Relaxed surfaces of MgNi7Ti4O16 (R-3m)

Miller indices refer to the conventional cell with roughly a = 5.9 Å, c = 28.9 Å. A slab's termination, or an adsorbate's site, needn't be the most stable one. Unless it was free, the lattice is the bulk crystal's, which may come from another functional.

A (10-14) slab (3 Mg, 21 Ni, 48 O and 12 Ti atoms, net moment 42 μB), relaxed in r2SCAN with the first 30 atoms held:
84
Lattice="5.8863 0 0 0 11.7736 0 0 0 27.1806" pbc="T T F"
Ti 2.943 4.413 11.506
Ti 2.943 10.291 11.512
Mg 0 0 12.545
O 1.444 1.482 12.518
O 4.442 1.482 12.518
Ni 0 2.948 12.545
Ni 0 5.887 12.545
O 1.438 7.356 12.523
O 4.449 7.356 12.523
Ni 0 8.825 12.545
O 1.438 4.417 12.567
O 4.449 4.417 12.567
O 1.444 10.292 12.572
O 4.442 10.292 12.572
Ti 2.943 1.483 13.578
Ti 2.943 7.36 13.584
O 0 2.969 14.608
O 2.943 2.981 14.638
Ni 1.469 4.417 14.623
Ni 4.417 4.417 14.623
O 0 5.855 14.601
O 2.943 5.857 14.647
O 0 8.859 14.605
Ni 1.474 10.299 14.63
Ni 4.412 10.299 14.63
O 0 11.736 14.614
O 2.943 11.748 14.644
O 2.943 8.861 14.652
Ti 0 1.46 15.675
Ti 0 7.356 15.668
O 1.286 4.415 8.279
O 4.596 4.415 8.282
O 1.559 10.32 8.348
O 4.327 10.32 8.348
O 1.508 1.699 8.404
O 4.378 1.7 8.403
O 1.507 7.129 8.4
O 4.379 7.128 8.399
Mg 2.943 8.805 8.416
Ni 2.943 0.005 8.451
Ni 2.943 3.088 8.474
Ni 2.942 5.728 8.486
Ti -0.001 2.864 8.665
Ti 5.886 5.952 8.668
Ti 0 10.328 9.296
O 0 8.834 10.448
O 0 0.016 10.45
O 2.943 0.034 10.45
Ni 1.492 1.432 10.477
Ni 4.394 1.432 10.477
O 0 2.818 10.47
O 2.943 2.906 10.461
O 2.943 5.927 10.47
O 0 6.018 10.471
Ni 1.485 7.405 10.48
Ni 4.401 7.406 10.48
O 2.943 8.793 10.462
Ni 2.939 0.07 16.631
Ni 2.939 8.757 16.636
O 1.5 1.427 16.719
O 4.385 1.425 16.716
O 1.475 4.43 16.707
O 4.419 4.43 16.706
O 1.497 7.402 16.72
O 4.388 7.405 16.717
O 1.557 10.298 16.72
O 4.31 10.298 16.726
Mg 2.946 3.013 16.842
Ni 2.947 5.855 16.79
Ti 0.004 4.427 17.843
Ti 1.414 10.293 18.492
Ti 4.441 10.294 18.501
Ni 1.452 1.528 18.725
Ni 4.454 1.53 18.722
O 2.954 6.164 18.727
Ni 1.457 7.283 18.722
Ni 4.448 7.284 18.719
O 2.954 2.619 18.799
O 0.01 2.841 18.765
O 0.01 5.993 18.805
O 2.92 9.006 18.813
O 2.92 11.562 18.815
O 5.865 9.018 18.88
O 5.866 11.572 18.876

A (11-26) slab (5 Mg, 35 Ni, 80 O and 20 Ti atoms, net moment 70 μB), relaxed in r2SCAN:
140
Lattice="10.1953 0 0 3.3984 11.2725 0 0 0 27.246" pbc="T T F"
Ni 6.812 8.682 7.759
O 6.785 0.536 7.867
O 7.909 4.222 7.854
O 7.674 7.038 7.919
O 1.484 4.092 8.011
O 8.425 9.616 7.955
O 3.184 9.918 8.003
O 2.667 6.909 8.117
O 0.985 1.272 8.189
Ti 9.989 4.504 8.363
Ti 11.711 10.483 8.391
Ni 7.848 2.271 8.63
Mg 3.281 5.115 8.595
Ni 9.288 7.95 8.647
Ni 3.945 8.132 8.562
Ni 4.931 10.842 8.618
Ni 2.471 2.344 8.656
Ti 6.987 5.568 8.791
Ti 8.659 11.217 8.805
O 5.214 5.896 9.03
O 3.537 0.562 9.068
O 4.14 3.333 9.15
O 10.105 6.162 9.179
O 5.7 9.03 9.176
O 10.945 9.009 9.186
O 8.674 0.573 9.506
O 9.484 3.197 9.487
Ni 11.863 7.159 9.784
Ni 10.34 1.507 9.998
O 6.825 2.556 10.326
O 2.557 5.422 10.498
O 7.683 5.396 10.5
O 3.401 8.169 10.497
O 8.486 8.195 10.469
O 9.369 10.988 10.498
O 1.804 2.53 10.57
O 4.368 10.988 10.555
Ti 5.053 3.086 10.673
Ti 6.739 8.722 10.766
Ni 4.268 6.382 11.029
Ni 2.642 0.758 11.085
Ni 9.335 6.414 11.113
Ni 10.182 9.219 11.115
Ni 7.64 0.786 11.171
Mg 8.482 3.582 11.175
Ti 1.703 4.131 11.469
Ti 3.396 9.726 11.473
O 4.277 1.773 11.723
O 5.083 4.64 11.709
O 5.912 7.416 11.724
O 11.008 7.445 11.677
O 9.321 1.792 11.825
O 10.159 4.656 11.778
O 6.811 10.243 11.752
O 11.843 10.246 11.768
Ni 6.782 5.649 12.324
Ni 8.502 11.261 12.344
O 1.774 0.987 12.971
O 6.767 0.984 12.966
O 7.63 3.906 12.968
O 8.481 6.649 12.978
O 3.447 6.661 12.952
O 9.359 9.491 12.977
O 2.563 3.864 13.066
O 4.269 9.461 13.072
Ti 11.898 7.174 13.278
Ti 10.246 1.516 13.354
Mg 3.398 2.051 13.623
Ni 4.248 4.881 13.595
Ni 9.346 4.888 13.624
Ni 5.098 7.688 13.623
Ni 11.045 10.487 13.622
Ni 5.947 10.495 13.651
Ti 6.746 2.587 13.892
Ti 8.493 8.201 13.968
O 4.234 0.239 14.18
O 5.926 5.914 14.174
O 9.363 0.197 14.278
O 5.023 3.115 14.275
O 10.225 3.119 14.28
O 11.032 5.884 14.269
O 6.748 8.714 14.294
O 11.91 8.726 14.268
Ni 1.693 4.114 14.902
Ni 3.414 9.726 14.922
O 7.671 2.311 15.421
O 2.52 2.33 15.523
O 3.384 5.132 15.494
O 8.548 5.129 15.478
O 4.283 7.959 15.522
O 5.112 10.735 15.537
O 10.232 10.72 15.468
O 9.383 7.93 15.569
Ti 6.799 5.649 15.773
Ti 8.492 11.244 15.777
Mg 8.51 0.521 16.071
Ni 9.352 3.317 16.075
Ni 10.209 6.156 16.131
Ni 11.055 8.961 16.133
Ni 4.155 3.345 16.161
Ni 5.928 8.993 16.217
Ti 3.457 6.653 16.48
Ti 1.743 1.016 16.573
O 4.992 1.572 16.676
O 5.827 4.387 16.691
O 11.021 4.388 16.748
O 6.794 7.206 16.749
O 7.639 9.953 16.748
O 12.707 9.98 16.746
O 11.904 7.18 16.777
O 10.167 1.547 16.92
Ni 6.653 2.595 17.248
Ni 8.527 8.216 17.462
O 8.318 3.53 17.74
O 7.509 0.905 17.759
O 2.657 0.77 18.096
O 4.495 6.345 18.07
O 9.446 6.367 18.06
O 10.285 9.213 18.067
O 3.26 3.54 18.178
O 4.981 9.479 18.216
Ti 1.536 4.158 18.441
Ti 3.209 9.807 18.455
Ni 4.325 1.758 18.59
Ni 9.144 1.831 18.616
Ni 5.264 4.533 18.628
Ni 11.103 7.425 18.599
Ni 6.25 7.243 18.684
Mg 6.914 10.261 18.651
Ti 8.68 4.893 18.855
Ti 10.401 10.871 18.883
O 5.812 2.83 19.057
O 7.529 8.466 19.129
O 5.313 0.011 19.235
O 7.011 5.457 19.243
O 1.77 5.759 19.291
O 2.521 8.338 19.327
O 10.207 3.567 19.379
O 12.482 11.153 19.392
Ni 3.383 6.693 19.487

A (10-14) slab (3 Mg, 21 Ni, 48 O and 12 Ti atoms, net moment 39 μB), relaxed in r2SCAN with the first 28 atoms held:
84
Lattice="5.8863 0 0 0 11.7736 0 0 0 26.1708" pbc="T T F"
Ti 2.943 4.405 11.519
Ti 2.943 10.301 11.512
O 1.438 1.47 12.529
O 4.449 1.47 12.529
O 1.444 7.37 12.525
O 4.442 7.37 12.525
Ni 0 0.001 12.552
Ni 0 2.94 12.552
O 1.444 4.406 12.578
O 4.442 4.406 12.578
Mg 0 5.888 12.552
Ni 0 8.836 12.552
O 1.438 10.305 12.574
O 4.449 10.305 12.574
Ti 2.943 1.475 13.591
Ti 2.943 7.371 13.584
O 0 2.974 14.612
Ni 1.474 4.414 14.636
Ni 4.412 4.414 14.636
O 0 5.85 14.621
O 0 8.857 14.615
O 2.943 8.869 14.645
Ni 1.469 10.305 14.63
Ni 4.417 10.305 14.63
O 0 11.743 14.607
O 2.943 2.976 14.658
O 2.943 5.862 14.651
O 2.943 11.745 14.654
Ti 0 0.606 8.199
Ti 0 6.528 8.216
Ni 2.943 0.032 8.336
O 1.567 1.562 8.271
O 4.319 1.562 8.271
O 1.437 4.557 8.266
O 4.45 4.557 8.266
Ni 2.943 5.957 8.305
O 1.569 7.47 8.3
O 4.317 7.47 8.3
Ni 2.943 8.985 8.339
O 1.424 10.451 8.255
O 4.463 10.451 8.255
Mg 2.943 3.091 8.38
Ti 0 4.187 9.335
Ti 0 10.052 9.324
O 0 5.877 10.218
O 0 11.76 10.19
O 2.943 2.93 10.393
O 2.943 8.827 10.412
O 2.943 0.038 10.454
Ni 1.524 1.451 10.488
Ni 4.362 1.451 10.488
O 0 2.768 10.501
O 2.943 5.916 10.494
Ni 1.538 7.357 10.479
Ni 4.348 7.357 10.479
O 0 8.648 10.509
Ti 0 1.474 15.679
Ti 0 7.348 15.685
O 1.524 1.477 16.662
O 4.362 1.477 16.662
O 1.481 4.413 16.717
O 4.405 4.413 16.717
Ni 2.943 5.871 16.745
O 1.521 7.352 16.669
O 4.366 7.352 16.669
O 1.475 10.315 16.717
O 4.411 10.315 16.717
Ni 2.943 11.768 16.747
Ni 2.943 2.964 16.755
Mg 2.943 8.864 16.773
Ti 0 4.414 17.835
Ti 0 10.31 17.836
O 0 0.163 18.734
O 2.943 0.293 18.687
Ni 1.487 1.474 18.69
Ni 4.399 1.474 18.69
O 2.943 2.654 18.693
O 0 2.785 18.732
O 0 6.044 18.735
O 2.943 6.162 18.685
Ni 1.487 7.345 18.696
Ni 4.4 7.345 18.696
O 0 8.67 18.724
O 2.943 8.502 18.766

A (11-23) slab (4 Mg, 28 Ni, 64 O and 16 Ti atoms, net moment 54.7 μB), relaxed in r2SCAN with the first 38 atoms held:
112
Lattice="10.1953 0 0 -1.6992 10.054 0 0 0 25.9952" pbc="T T F"
Ni 2.547 4.736 11.23
Ni 7.645 4.737 11.225
Ni 1.697 9.771 11.23
O 4.232 5.875 11.547
O 5.098 0.828 11.57
O 0.039 0.852 11.577
O -0.865 5.859 11.6
Ti 8.496 1.435 11.756
Ni 1.699 2.012 11.932
Ti 5.098 2.588 12.109
O 3.359 3.171 12.287
O 8.496 3.195 12.295
O 2.565 8.218 12.265
O 7.662 8.202 12.317
Ni 0.003 4.306 12.635
Ni -0.848 9.341 12.635
Ni 4.249 9.34 12.639
O 2.529 0.431 12.952
O 7.627 0.411 13.017
O 1.699 5.429 12.978
O 6.829 5.436 12.981
Ti 5.098 6.02 13.16
Mg 8.496 6.608 13.339
Ti 1.699 7.195 13.519
O 5.967 2.73 13.727
O 0.869 2.75 13.662
O -0.032 7.779 13.698
O 5.098 7.787 13.7
Ni 2.547 3.876 14.04
Ni 7.645 3.874 14.044
Ni 6.794 8.91 14.044
O 4.232 4.997 14.414
O 9.33 5.013 14.362
O 3.437 10.044 14.392
O 8.496 10.02 14.384
Ti 3.398 0.573 14.57
Ni 6.797 1.15 14.747
Ti 0 1.727 14.923
O 3.122 8.481 6.893
O 6.645 7.42 7.334
Ti 4.874 7.938 7.613
O 3.811 1.317 7.752
Mg 8.545 8.188 7.841
O 0.12 9.218 7.926
Ti 1.937 9.489 7.874
O 1.492 3.727 8.135
O 6.134 4.406 8.227
O 5.202 9.586 8.274
Ni 7.522 5.689 8.417
Ni 2.627 5.349 8.525
Ni 8.469 0.553 8.656
O -0.125 1.598 8.821
Ti 2.862 2.458 8.796
O -0.934 6.64 8.75
O 4.158 6.666 8.759
Ni 6.853 2.998 9.168
Ti 0.024 3.336 9.262
O 8.541 4.065 9.359
O 7.737 9.057 9.445
O 3.628 3.916 9.55
O 2.605 9.138 9.557
Ni 0.905 0.085 9.751
Ni 5.161 5.148 9.8
Ni 5.982 0.137 9.903
O 7.534 1.386 10.146
O 1.721 6.235 10.063
O 2.449 1.315 10.161
O 6.81 6.304 10.201
Ti -0.021 6.852 10.295
Mg 3.371 7.445 10.522
Ti 6.813 8.055 10.72
O 0.86 3.564 10.89
O 6.025 3.601 10.885
O 0.009 8.629 10.859
O 5.075 8.63 10.901
O 3.395 2.317 15.059
O 8.472 2.319 15.096
O 2.531 7.32 15.125
O 7.643 7.375 15.069
Ni 4.225 8.461 15.388
Ni 5.113 3.492 15.51
Ni -0.907 8.476 15.451
O 1.713 4.542 15.823
O 6.832 4.548 15.837
O 0.743 9.576 15.765
O 5.928 9.675 15.751
Ti 0.015 5.158 15.982
Mg 3.394 5.722 16.355
Ti 6.775 6.367 16.402
O 1.035 1.802 16.516
O 6.041 1.882 16.541
O -0.075 6.921 16.476
O 5.055 7.052 16.593
Ni 7.699 3.086 16.82
Ni 2.768 2.901 16.882
Ni 1.605 8.012 16.869
O 3.186 9.257 16.896
O 4.168 4.081 17.091
O 9.372 4.138 17.251
O 8.341 9.299 17.371
Ti 6.6 9.942 17.453
Ni 1.831 0.208 17.554
Ti 5.222 0.753 17.717
Ni -0.006 2.569 17.83
O 3.514 1.307 17.928
O 8.563 1.639 17.882
O 7.604 6.621 17.901
O 2.648 6.8 17.865
Ni -0.995 7.653 18.09
Ni 4.096 7.936 18.11
O 0.595 8.646 18.385
O 5.085 9.659 18.523

A (1 0 -1 10) slab (5 Mg, 35 Ni, 80 O and 20 Ti atoms, net moment 69.9 μB), relaxed in r2SCAN:
140
Lattice="5.8863 0 0 0 19.5232 0 0 0 27.2468" pbc="T T F"
Ni 2.943 3.472 7.764
O 1.534 2.215 7.909
O 4.352 2.215 7.909
O 1.672 11.268 7.908
O 4.215 11.268 7.908
O 2.943 7.44 8.003
O 0 7.058 8.121
O 2.943 16.621 8.146
O 0 16.781 8.083
Ti 2.943 9.216 8.405
Ti 0 18.47 8.415
Ni 2.943 0.95 8.639
Ni 1.5 6.073 8.597
Ni 4.386 6.073 8.597
Mg 0 10.639 8.663
Ti 2.943 12.196 8.739
Ni 1.489 15.47 8.658
Ni 4.397 15.47 8.658
Ti 0 2.686 8.856
O 0 4.466 9.133
O 2.943 14.098 9.064
O 2.943 4.677 9.159
O 0 14.215 9.21
O 1.534 19.106 9.155
O 4.353 19.106 9.155
O 1.441 9.224 9.42
O 4.445 9.224 9.42
Ni 2.943 17.683 9.782
Ni 0 7.952 9.934
O 2.943 1.785 10.448
O 0 1.769 10.465
O 1.449 6.596 10.528
O 4.437 6.596 10.528
O 0 11.496 10.484
O 2.943 11.477 10.493
O 1.485 16.396 10.501
O 4.401 16.396 10.501
Ti 2.943 3.625 10.771
Ti 0 13.318 10.768
Mg 2.943 15.015 11.045
Ni 1.482 0.457 11.098
Ni 4.404 0.457 11.098
Ni 0 5.309 11.089
Ni 1.47 10.213 11.158
Ni 4.417 10.213 11.158
Ti 2.943 7.121 11.473
Ti 0 16.844 11.455
O 1.454 3.989 11.735
O 4.432 3.989 11.735
O 0 18.689 11.688
O 2.943 18.674 11.687
O 0 8.888 11.787
O 2.943 8.918 11.803
O 1.499 13.772 11.759
O 4.387 13.772 11.759
Ni 0 2.657 12.344
Ni 2.943 12.424 12.323
O 1.444 1.326 12.962
O 4.443 1.326 12.962
O 0 6.125 12.97
O 1.516 11.107 12.977
O 4.371 11.107 12.977
O 2.943 15.955 12.99
O 2.943 6.181 13.05
O 0 15.969 13.078
Ti 0 7.952 13.345
Ti 2.943 17.748 13.301
Mg 0 0 13.623
Ni 1.472 4.882 13.635
Ni 4.414 4.882 13.635
Ni 2.943 9.762 13.623
Ni 1.472 14.641 13.612
Ni 4.414 14.641 13.612
Ti 2.943 1.775 13.946
Ti 0 11.571 13.902
O 0 3.554 14.169
O 2.943 13.342 14.196
O 2.943 3.568 14.257
O 1.516 8.416 14.27
O 4.371 8.416 14.27
O 0 13.398 14.276
O 1.444 18.197 14.285
O 4.443 18.197 14.285
Ni 2.943 7.099 14.924
Ni 0 16.866 14.902
O 2.943 10.606 15.444
O 1.499 5.751 15.488
O 4.387 5.751 15.488
O 0 10.635 15.46
O 1.454 15.535 15.511
O 4.432 15.535 15.511
O 0 0.834 15.559
O 2.943 0.85 15.56
Ti 0 2.679 15.792
Ti 2.943 12.402 15.774
Ni 1.47 9.31 16.088
Ni 4.417 9.31 16.088
Ni 1.482 19.066 16.149
Ni 4.404 19.066 16.149
Mg 2.943 4.508 16.202
Ni 0 14.214 16.157
Ti 0 6.206 16.479
Ti 2.943 15.898 16.475
O 1.485 3.127 16.746
O 4.401 3.127 16.746
O 1.449 12.927 16.719
O 4.437 12.927 16.719
O 0 8.027 16.763
O 2.943 8.046 16.754
O 2.943 17.738 16.799
O 0 17.754 16.782
Ni 0 11.571 17.313
Ni 2.943 1.84 17.465
O 1.441 10.299 17.827
O 4.445 10.299 17.827
O 0 5.308 18.037
O 1.534 0.418 18.092
O 4.353 0.418 18.092
O 2.943 14.846 18.088
O 0 15.057 18.114
O 2.943 5.425 18.183
Ti 0 16.837 18.391
Ti 2.943 7.327 18.508
Ni 1.489 4.053 18.589
Ni 4.397 4.053 18.589
Mg 0 8.884 18.583
Ni 1.5 13.45 18.649
Ni 4.386 13.45 18.649
Ni 2.943 18.573 18.608
Ti 0 1.053 18.831
Ti 2.943 10.308 18.841
O 2.943 2.902 19.1
O 0 12.465 19.126
O 0 2.742 19.163
O 2.943 12.083 19.243
O 1.672 8.255 19.339
O 4.215 8.255 19.339
O 1.534 17.308 19.338
O 4.352 17.308 19.338
Ni 2.943 16.051 19.482

A (10-11) slab (6 Mg, 42 Ni, 96 O and 24 Ti atoms, net moment 84 μB), relaxed in r2SCAN:
168
Lattice="10.1965 0 0 3.398 11.2715 0 0 0 29.7596" pbc="T T F"
Ni 6.781 7.164 7.748
O 7.835 2.692 7.877
O 7.636 5.503 7.943
O 10.168 10.287 7.873
O 8.405 8.084 7.957
O 3.176 8.329 8.042
O 1.448 2.571 8.062
O 2.717 5.308 8.067
O 4.438 10.979 8.143
Ti 9.957 2.983 8.38
Ti 11.723 8.928 8.392
Ni 7.798 0.732 8.64
Ni 3.306 3.586 8.627
Ni 4.05 6.451 8.59
Ni 4.935 9.286 8.614
Ni 2.492 0.817 8.65
Ni 9.248 6.426 8.653
Ti 6.943 4.042 8.804
Ti 8.665 9.679 8.817
O 5.159 4.475 9.07
O 6.964 10.331 9.096
O 4.155 1.834 9.179
O 10.077 4.646 9.179
O 5.702 7.493 9.194
O 10.926 7.463 9.179
O 9.445 1.667 9.492
O 12.061 10.295 9.501
Mg 11.859 5.624 9.73
Mg 3.553 11.241 9.952
O 6.824 1.015 10.356
O 7.664 3.842 10.506
O 2.558 3.874 10.488
O 3.396 6.624 10.49
O 8.477 6.66 10.485
O 9.378 9.458 10.517
O 1.809 0.981 10.559
O 4.376 9.46 10.556
Ti 5.055 1.553 10.708
Ti 6.735 7.188 10.783
Ni 4.255 4.844 11.048
Ni 9.322 4.863 11.113
Ni 10.182 7.689 11.118
Ni 6.05 10.495 11.092
Ni 8.482 2.036 11.178
Ni 11.049 10.525 11.184
Ti 3.401 8.188 11.447
Ti 1.709 2.571 11.45
O 5.09 3.111 11.722
O 5.916 5.871 11.731
O 11 5.9 11.655
O 4.272 0.229 11.753
O 9.338 0.263 11.815
O 10.154 3.098 11.772
O 6.825 8.718 11.761
O 11.851 8.71 11.775
Ni 6.783 4.096 12.341
Ni 8.514 9.735 12.363
O 2.578 2.299 13.039
O 7.64 2.346 12.985
O 3.423 5.115 12.956
O 8.482 5.09 12.971
O 4.276 7.931 13.034
O 9.368 7.966 12.98
O 5.17 10.739 12.988
O 10.186 10.726 12.995
Ti 11.871 5.64 13.264
Ti 3.429 11.266 13.371
Ni 3.416 0.508 13.616
Ni 4.253 3.332 13.595
Ni 9.338 3.337 13.633
Ni 5.089 6.139 13.608
Ni 5.957 8.972 13.628
Ni 11.043 8.962 13.639
Ti 8.492 6.659 13.936
Ti 6.799 1.026 13.956
O 5.929 4.361 14.196
O 6.755 7.182 14.246
O 7.645 9.991 14.212
O 5.066 1.55 14.26
O 10.187 1.578 14.298
O 11.022 4.352 14.258
O 11.882 7.186 14.259
O 12.72 9.961 14.297
Mg 1.699 2.562 14.88
Mg 3.398 8.198 14.88
O 2.573 0.771 15.501
O 3.408 3.545 15.462
O 8.529 3.573 15.499
O 4.273 6.434 15.463
O 9.348 6.404 15.548
O 5.111 9.209 15.5
O 10.237 9.213 15.513
O 7.666 0.763 15.564
Ti 6.796 4.098 15.804
Ti 8.5 9.736 15.823
Ni 4.256 1.787 16.126
Ni 10.178 4.616 16.144
Ni 5.95 7.433 16.12
Ni 11.035 7.423 16.131
Ni 9.341 1.792 16.164
Ni 11.904 10.256 16.152
Ti 3.367 5.129 16.389
Ti 5.122 10.755 16.495
O 11.016 2.824 16.721
O 12.716 8.464 16.726
O 5.113 0.033 16.788
O 10.172 0.009 16.804
O 5.955 2.778 16.775
O 6.807 5.669 16.765
O 11.823 5.656 16.771
O 7.624 8.429 16.78
Ni 6.812 1.028 17.419
Ni 8.479 6.66 17.397
O 4.257 4.861 17.945
O 3.44 2.026 17.987
O 8.505 2.012 18.038
O 9.323 4.895 18.007
O 5.141 7.685 17.984
O 10.167 7.677 17.999
O 11.076 10.524 18.028
O 5.993 10.495 18.105
Ti 1.689 2.552 18.309
Ti 3.395 8.207 18.313
Ni 4.273 0.26 18.646
Ni 5.113 3.088 18.582
Ni 5.943 5.87 18.576
Ni 6.811 8.706 18.641
Ni 9.339 0.279 18.712
Ni 10.943 5.9 18.668
Ti 10.258 9.207 18.976
Ti 8.539 3.57 19.051
O 1.589 4.143 19.201
O 2.42 6.935 19.203
O 7.614 6.937 19.243
O 0.84 1.249 19.271
O 5.931 1.282 19.253
O 8.515 9.735 19.274
O 3.4 9.771 19.27
O 6.77 4.109 19.404
Mg 3.244 5.154 19.807
Mg 5.133 10.771 20.03
O 4.15 3.457 20.268
O 4.932 6.1 20.258
O 3.518 0.478 20.581
O 9.439 3.289 20.581
O 6.067 8.932 20.58
O 11.291 8.902 20.565
O 8.436 0.648 20.689
O 10.029 6.064 20.663
Ti 8.327 6.716 20.942
Ti 6.651 1.082 20.955
Ni 10.289 1.537 21.133
Ni 11.103 4.306 21.109
Ni 5.796 4.392 21.12
Ni 12.058 7.109 21.145
Ni 7.745 9.969 21.107
Ni 12.943 9.944 21.17
Ti 3.637 2.141 21.38
Ti 5.27 7.467 21.368
O 2.358 5.416 21.617
O 1.95 2.552 21.697
O 3.62 8.066 21.718
O 4.079 11.087 21.693
O 8.587 8.311 21.803
O 9.356 10.892 21.817
O 5.76 2.432 21.883
O 6.825 6.108 21.887
Ni 10.212 9.231 22.012
